Relaxed structures from a DFT study of H at the coincidence interface of Ru(0001) with N-terminated WC-type TaN(0001)

They can include metastable forms and reference structures, such as a clean host or a free molecule. Learned potentials proposed many of the starting structures, and made any amorphous part.

A slab (HN52Ru96Ta39), relaxed in r2SCAN with the first 42 atoms held:
188
Lattice="10.8172 0 0 -5.4086 9.368 0 0 0 33.39" pbc="T T F"
Ta 4.583 0.255 13.347
Ta -0.413 1.661 13.347
Ta 8.302 3.828 13.335
Ta 3.303 5.285 13.347
Ta 6.23 6.021 13.335
Ta -1.652 6.719 13.335
Ta 7.492 0.954 13.354
Ta 2.491 2.4 13.387
Ta 5.381 3.136 13.359
Ta 0.409 4.535 13.359
Ta 1.243 7.454 13.354
Ta 4.147 8.16 13.354
Ta -3.725 8.898 13.359
N -2.918 5.523 14.436
N 7.064 2.662 14.49
N -0.89 3.343 14.483
N 4.998 4.857 14.483
N -0.022 6.229 14.49
N 5.84 7.677 14.49
N -2.044 8.369 14.483
N 9.161 0.468 14.593
N 1.214 1.15 14.598
N 4.213 1.919 14.598
N 2.047 4.132 14.598
N 2.891 6.958 14.593
N 0.83 9.143 14.593
Ru 2.39 0.808 16.337
Ru 5.179 0.779 16.27
Ru 7.926 0.835 16.33
Ru -0.256 0.883 16.27
Ru 3.921 3.108 16.337
Ru 1.163 3.284 16.337
Ru 2.551 5.538 16.27
Ru 3.827 7.844 16.33
Ru 1.129 7.889 16.33
Ru 6.608 3.131 16.376
Ru -1.511 3.24 16.385
Ru 5.219 5.446 16.385
Ru -2.918 5.523 16.42
Ru -0.2 5.601 16.376
Ru -4.344 7.837 16.376
Ru -1.644 7.882 16.385
N 9.145 0.488 6.51
N 1.241 1.208 6.515
N 4.154 1.928 6.515
N 7.064 2.649 6.507
N -0.841 3.37 6.507
N 2.074 4.09 6.515
N 4.988 4.812 6.507
N -2.919 5.531 6.499
N -0.006 6.25 6.507
N 2.907 6.973 6.511
N 5.818 7.695 6.507
N -2.087 8.412 6.507
N 0.825 9.133 6.511
Ta 4.567 0.24 7.512
Ta 7.479 0.962 7.509
Ta -0.422 1.685 7.512
Ta 2.49 2.402 7.523
Ta 5.399 3.124 7.512
Ta 8.312 3.844 7.501
Ta 0.411 4.561 7.512
Ta 3.324 5.283 7.512
Ta 6.236 6.008 7.502
Ta -1.67 6.725 7.502
Ta 1.243 7.444 7.509
Ta 4.155 8.17 7.509
Ta -3.749 8.891 7.512
N 9.148 0.475 9.092
N 1.248 1.2 9.1
N 4.152 1.922 9.1
N 7.064 2.636 9.089
N -0.833 3.355 9.09
N 2.074 4.076 9.1
N 4.981 4.8 9.09
N -2.918 5.522 9.082
N 0 6.241 9.089
N 2.905 6.964 9.092
N 5.819 7.688 9.089
N -2.083 8.41 9.09
N 0.828 9.126 9.092
Ta 4.573 0.242 10.469
Ta 7.484 0.958 10.468
Ta -0.419 1.676 10.469
Ta 2.491 2.4 10.486
Ta 5.4 3.122 10.469
Ta 8.315 3.838 10.456
Ta 0.411 4.558 10.469
Ta 3.319 5.282 10.469
Ta 6.233 6.005 10.456
Ta -1.667 6.724 10.456
Ta 1.243 7.445 10.468
Ta 4.155 8.164 10.468
Ta -3.746 8.887 10.469
N -2.918 5.522 11.846
N 9.152 0.469 11.89
N 1.253 1.196 11.896
N 4.152 1.93 11.896
N 7.067 2.638 11.869
N -0.836 3.344 11.866
N 2.067 4.074 11.896
N 4.972 4.809 11.866
N -0.003 6.244 11.869
N 2.897 6.965 11.89
N 5.817 7.686 11.869
N -2.072 8.415 11.866
N 0.832 9.134 11.89
Ru 1.137 1.634 18.403
Ru 3.83 1.611 18.404
Ru 6.528 1.604 18.411
Ru 9.248 1.621 18.406
Ru -0.201 3.958 18.439
Ru 2.504 3.955 18.404
Ru 5.185 3.953 18.439
Ru 1.161 6.295 18.411
Ru 3.846 6.306 18.406
Ru -0.213 8.642 18.406
Ru 2.491 8.646 18.389
Ru -2.922 8.659 18.438
Ru 5.191 8.67 18.411
Ru 7.892 3.96 18.453
Ru -1.562 6.298 18.452
Ru 6.549 6.31 18.453
Ru -0.215 0.848 20.545
Ru 5.187 0.832 20.541
Ru 7.897 0.84 20.53
Ru 2.5 5.519 20.541
Ru 1.139 7.861 20.529
Ru 3.846 7.867 20.53
Ru 2.481 0.842 20.567
Ru -1.566 3.185 20.559
Ru 1.145 3.184 20.567
Ru 3.843 3.171 20.566
Ru 6.55 3.175 20.559
Ru -2.918 5.522 20.572
Ru -0.211 5.527 20.559
Ru 5.2 5.52 20.559
Ru -4.277 7.866 20.56
Ru -1.571 7.861 20.558
Ru 1.136 1.619 22.718
Ru 3.842 1.619 22.712
Ru 6.547 1.616 22.706
Ru 9.249 1.616 22.708
Ru -0.214 3.962 22.705
Ru 2.489 3.963 22.713
Ru 5.193 3.961 22.704
Ru 7.898 3.959 22.71
Ru -1.564 6.305 22.709
Ru 1.139 6.307 22.704
Ru 3.838 6.307 22.703
Ru 6.544 6.307 22.71
Ru -2.919 8.647 22.706
Ru -0.211 8.647 22.701
Ru 2.489 8.646 22.692
Ru 5.19 8.647 22.712
Ru -0.218 0.838 24.838
Ru 2.49 0.838 24.838
Ru 5.192 0.838 24.833
Ru 7.895 0.838 24.833
Ru -1.568 3.182 24.835
Ru 1.137 3.183 24.838
Ru 3.84 3.181 24.838
Ru 6.542 3.18 24.836
Ru -2.921 5.523 24.839
Ru -0.215 5.524 24.841
Ru 2.487 5.524 24.833
Ru 5.19 5.521 24.835
Ru -4.272 7.865 24.837
Ru -1.568 7.867 24.84
Ru 1.136 7.866 24.837
Ru 3.837 7.864 24.833
Ru 1.16 1.633 26.914
Ru 3.833 1.623 26.884
Ru 6.553 1.62 26.88
Ru 9.228 1.631 26.911
Ru -0.215 3.975 26.882
Ru 2.485 3.956 26.884
Ru 5.192 3.96 26.879
Ru 7.899 3.954 26.878
Ru -1.567 6.305 26.881
Ru 1.138 6.307 26.884
Ru 3.844 6.31 26.88
Ru 6.539 6.309 26.878
Ru -2.912 8.642 26.882
Ru -0.215 8.648 26.885
Ru 2.477 8.64 26.88
Ru 5.19 8.622 26.911
H -0.218 0.837 27.945

A slab (HN52Ru96Ta39), relaxed in r2SCAN with the first 42 atoms held:
188
Lattice="10.8172 0 0 -5.4086 9.368 0 0 0 33.39" pbc="T T F"
Ta 4.583 0.255 13.347
Ta -0.413 1.661 13.347
Ta 8.302 3.828 13.335
Ta 3.303 5.285 13.347
Ta 6.23 6.021 13.335
Ta -1.652 6.719 13.335
Ta 7.492 0.954 13.354
Ta 2.491 2.4 13.387
Ta 5.381 3.136 13.359
Ta 0.409 4.535 13.359
Ta 1.243 7.454 13.354
Ta 4.147 8.16 13.354
Ta -3.725 8.898 13.359
N -2.918 5.523 14.436
N 7.064 2.662 14.49
N -0.89 3.343 14.483
N 4.998 4.857 14.483
N -0.022 6.229 14.49
N 5.84 7.677 14.49
N -2.044 8.369 14.483
N 9.161 0.468 14.593
N 1.214 1.15 14.598
N 4.213 1.919 14.598
N 2.047 4.132 14.598
N 2.891 6.958 14.593
N 0.83 9.143 14.593
Ru 2.39 0.808 16.337
Ru 5.179 0.779 16.27
Ru 7.926 0.835 16.33
Ru -0.256 0.883 16.27
Ru 3.921 3.108 16.337
Ru 1.163 3.284 16.337
Ru 2.551 5.538 16.27
Ru 3.827 7.844 16.33
Ru 1.129 7.889 16.33
Ru 6.608 3.131 16.376
Ru -1.511 3.24 16.385
Ru 5.219 5.446 16.385
Ru -2.918 5.523 16.42
Ru -0.2 5.601 16.376
Ru -4.344 7.837 16.376
Ru -1.644 7.882 16.385
N 9.145 0.488 6.51
N 1.241 1.208 6.515
N 4.154 1.928 6.515
N 7.065 2.648 6.507
N -0.841 3.37 6.507
N 2.074 4.09 6.515
N 4.987 4.812 6.507
N -2.919 5.531 6.499
N -0.006 6.25 6.507
N 2.907 6.973 6.51
N 5.818 7.695 6.507
N -2.087 8.412 6.507
N 0.825 9.133 6.51
Ta 4.567 0.24 7.512
Ta 7.479 0.961 7.509
Ta -0.422 1.685 7.511
Ta 2.49 2.402 7.522
Ta 5.399 3.123 7.512
Ta 8.312 3.844 7.501
Ta 0.411 4.561 7.512
Ta 3.324 5.283 7.512
Ta 6.235 6.007 7.501
Ta -1.67 6.725 7.501
Ta 1.243 7.444 7.509
Ta 4.155 8.17 7.509
Ta -3.749 8.891 7.511
N 9.148 0.475 9.092
N 1.247 1.2 9.099
N 4.152 1.922 9.1
N 7.063 2.636 9.089
N -0.834 3.355 9.09
N 2.074 4.076 9.1
N 4.981 4.8 9.09
N -2.918 5.522 9.081
N 0 6.241 9.089
N 2.905 6.964 9.092
N 5.819 7.689 9.089
N -2.083 8.41 9.09
N 0.828 9.126 9.092
Ta 4.573 0.242 10.469
Ta 7.484 0.958 10.468
Ta -0.419 1.676 10.469
Ta 2.491 2.4 10.486
Ta 5.4 3.123 10.469
Ta 8.315 3.838 10.456
Ta 0.411 4.558 10.469
Ta 3.319 5.282 10.469
Ta 6.233 6.005 10.456
Ta -1.667 6.724 10.456
Ta 1.242 7.445 10.468
Ta 4.155 8.164 10.467
Ta -3.746 8.887 10.469
N -2.918 5.522 11.846
N 9.152 0.469 11.89
N 1.253 1.196 11.896
N 4.152 1.93 11.896
N 7.067 2.638 11.869
N -0.836 3.344 11.866
N 2.067 4.074 11.896
N 4.972 4.809 11.866
N -0.003 6.244 11.869
N 2.897 6.965 11.89
N 5.817 7.686 11.869
N -2.072 8.415 11.866
N 0.832 9.134 11.89
Ru 1.136 1.635 18.404
Ru 3.83 1.611 18.404
Ru 6.527 1.604 18.411
Ru 9.247 1.621 18.407
Ru -0.202 3.959 18.441
Ru 2.504 3.955 18.405
Ru 5.185 3.953 18.44
Ru 1.161 6.294 18.412
Ru 3.845 6.306 18.406
Ru -0.214 8.642 18.407
Ru 2.49 8.645 18.39
Ru -2.922 8.658 18.44
Ru 5.19 8.67 18.411
Ru 7.892 3.96 18.453
Ru -1.562 6.298 18.453
Ru 6.548 6.31 18.453
Ru -0.216 0.848 20.542
Ru 5.185 0.832 20.542
Ru 7.895 0.84 20.53
Ru 2.498 5.518 20.543
Ru 1.137 7.861 20.531
Ru 3.844 7.866 20.531
Ru 2.481 0.842 20.569
Ru -1.567 3.186 20.559
Ru 1.145 3.184 20.57
Ru 3.841 3.17 20.57
Ru 6.548 3.174 20.56
Ru -2.92 5.522 20.573
Ru -0.212 5.527 20.561
Ru 5.198 5.519 20.56
Ru -4.277 7.865 20.56
Ru -1.572 7.861 20.559
Ru 1.133 1.617 22.72
Ru 3.842 1.619 22.72
Ru 6.545 1.617 22.705
Ru 9.247 1.616 22.702
Ru -0.216 3.96 22.712
Ru 2.487 3.964 22.72
Ru 5.19 3.96 22.712
Ru 7.895 3.958 22.711
Ru -1.566 6.304 22.711
Ru 1.137 6.306 22.706
Ru 3.837 6.305 22.702
Ru 6.541 6.306 22.711
Ru -2.921 8.647 22.712
Ru -0.214 8.647 22.703
Ru 2.488 8.645 22.695
Ru 5.189 8.646 22.705
Ru -0.225 0.835 24.831
Ru 5.196 0.835 24.831
Ru 7.894 0.838 24.84
Ru -1.57 3.178 24.838
Ru 6.541 3.177 24.839
Ru -2.924 5.523 24.84
Ru -0.216 5.523 24.839
Ru 2.485 5.529 24.831
Ru 5.187 5.522 24.838
Ru -4.278 7.866 24.84
Ru -1.57 7.866 24.839
Ru 1.133 7.865 24.84
Ru 3.838 7.863 24.84
Ru 2.485 0.838 24.85
Ru 1.133 3.18 24.85
Ru 3.837 3.18 24.85
Ru 1.121 1.614 26.911
Ru 3.849 1.613 26.91
Ru 6.543 1.62 26.886
Ru 9.248 1.621 26.886
Ru -0.229 3.969 26.885
Ru 2.485 3.975 26.91
Ru 5.202 3.966 26.885
Ru 7.894 3.96 26.88
Ru -1.571 6.304 26.88
Ru 1.132 6.304 26.885
Ru 3.839 6.301 26.886
Ru 6.541 6.303 26.881
Ru -2.924 8.633 26.885
Ru -0.221 8.645 26.886
Ru 2.486 8.645 26.883
Ru 5.19 8.644 26.886
H 2.488 2.401 27.97
